Relaxed structures from a DFT study of the aqueous cleavage of the Si-O bond of Si(OH)2F-OSi(OH)3 (a cluster model of SiO2) by acetic acid; 3 further explicit waters

They can include metastable forms and fragments. Learned potentials proposed many of the starting structures.

The reactants' complex (2 C, 1 F, 15 H, 11 O and 2 Si atoms, singlet), relaxed in B3LYP-D4 in a continuum of water:
31
pbc="F F F"
O 1.329 1.759 -1.332
Si 1.243 0.732 -0.075
O 2.759 0.348 0.345
O 0.476 -0.68 -0.433
O 0.433 1.452 1.15
Si -0.891 2.133 1.779
O -1.264 3.518 1.025
O -2.109 1.069 1.889
F -0.565 2.555 3.293
O 1.312 -3.099 0.243
C 2.44 -3.171 0.925
C 2.813 -4.566 1.326
O 3.117 -2.182 1.205
O -0.962 3.191 -1.63
O -2.826 1.306 -2.332
O -2.192 -0.456 -0.34
H 0.538 2.326 -1.516
H 2.909 -0.573 0.682
H -0.521 -0.683 -0.44
H -1.199 3.513 0.033
H -2.242 0.458 1.117
H 1.057 -2.155 0.002
H 2.866 -5.204 0.431
H 2.025 -4.978 1.976
H 3.774 -4.572 1.853
H -1.663 2.572 -1.954
H -0.978 3.956 -2.225
H -2.704 0.951 -3.228
H -3.745 1.62 -2.31
H -2.736 -1.258 -0.369
H -2.493 0.116 -1.091

The products' complex (2 C, 1 F, 15 H, 11 O and 2 Si atoms, singlet), relaxed in B3LYP-D4 in a continuum of water:
31
pbc="F F F"
O 1.73 0.943 2.446
Si 0.217 1.274 1.941
O -0.513 2.289 2.984
O -0.763 -0.045 1.955
O 0.247 1.895 0.42
Si -2.207 -0.052 -1.672
O -3.132 -0.897 -0.674
O -1.775 1.418 -1.204
F -2.991 0.117 -3.058
O 0.141 -1.472 -0.253
C 0.088 -1.534 -1.475
C 1.104 -2.221 -2.328
O -0.895 -0.965 -2.172
O 2.756 -0.851 0.655
O 2.373 1.314 -1.039
O -3.499 -0.091 1.788
H 2.236 0.29 1.902
H -0.109 3.148 3.176
H -0.592 -0.683 1.23
H -3.324 -0.576 0.262
H -1.011 1.604 -0.585
H -2.544 0.022 2.004
H 1.611 -1.461 -2.944
H 0.599 -2.917 -3.014
H 1.836 -2.749 -1.708
H 3.083 1.973 -1.006
H 3.467 -1.492 0.805
H 1.07 1.747 -0.139
H 2.712 0.54 -0.535
H 1.966 -1.369 0.4
H -3.881 0.799 1.84

An intermediate (2 C, 1 F, 15 H, 11 O and 2 Si atoms, singlet), relaxed in B3LYP-D4 in a continuum of water:
31
pbc="F F F"
O 1.641 1.175 1.857
Si 0.153 0.641 2.242
O 0.005 0.659 3.876
O -1 1.668 1.697
O -0.101 -0.868 1.685
Si -0.234 -1.753 0.309
O -1.741 -1.819 -0.393
O 1.178 -2.157 -0.471
F -0.383 -3.234 1.085
O 0.049 1.488 -2.225
C -0.017 0.246 -1.875
C 0.012 -0.751 -2.984
O -0.072 -0.058 -0.661
O -3.024 0.585 0.325
O -0.068 3.206 -0.356
O 2.956 -0.01 -0.187
H 2.123 0.768 1.088
H 0.697 0.226 4.398
H -1.789 1.273 1.226
H -2.249 -2.616 -0.175
H 1.521 -3.037 -0.253
H -0.394 2.728 0.448
H 1.05 -1.105 -3.087
H -0.618 -1.615 -2.745
H -0.299 -0.285 -3.927
H -2.699 -0.294 0.026
H -3.808 0.395 0.862
H 0.033 2.153 -1.423
H 0.813 3.538 -0.119
H 3.826 -0.315 0.11
H 2.438 -0.83 -0.353

An intermediate (2 C, 1 F, 15 H, 11 O and 2 Si atoms, singlet), relaxed in B3LYP-D4 in a continuum of water:
31
pbc="F F F"
O 0.586 2.006 2.048
Si -0.8 1.326 1.555
O -1.946 2.418 1.928
O -1.083 -0.129 2.224
O -0.677 1.099 -0.112
Si -1.967 0.486 -1.336
O -2.997 0.498 -0.043
O -1.607 1.819 -2.24
F -3.115 -0.116 -2.408
O -0.442 -1.886 0.237
C -0.251 -1.702 -0.966
C 0.799 -2.428 -1.748
O -0.948 -0.843 -1.678
O 1.968 -2.034 1.705
O 1.62 1.321 -1.093
O 2.715 0.529 1.261
H 1.428 1.512 1.872
H -2.843 2.197 1.632
H -0.979 -0.881 1.597
H -3.897 0.186 -0.216
H -2.075 1.865 -3.088
H 2.506 -0.425 1.451
H 1.597 -1.708 -1.993
H 0.38 -2.791 -2.697
H 1.217 -3.256 -1.165
H 2.193 1.049 -0.332
H 1.11 -2.106 1.234
H 0.273 1.247 -0.54
H 1.864 2.238 -1.294
H 1.751 -2.173 2.64
H 3.622 0.681 1.567

A reactant or product on its own (2 C, 1 F, 5 H, 4 O and 1 Si atoms, singlet), relaxed in B3LYP-D4 in a continuum of water:
13
pbc="F F F"
C -2.235 -0.268 -0.727
C -1.085 -0.047 0.199
O -1.129 -0.064 1.415
O 0.081 0.189 -0.447
Si 1.545 0.458 0.294
O 2.68 0.618 -0.835
O 1.932 -0.696 1.353
F 1.45 1.89 0.996
H -3.152 -0.468 -0.161
H -2.363 0.623 -1.361
H -2.004 -1.113 -1.394
H 2.993 -0.141 -1.351
H 1.286 -0.981 2.02
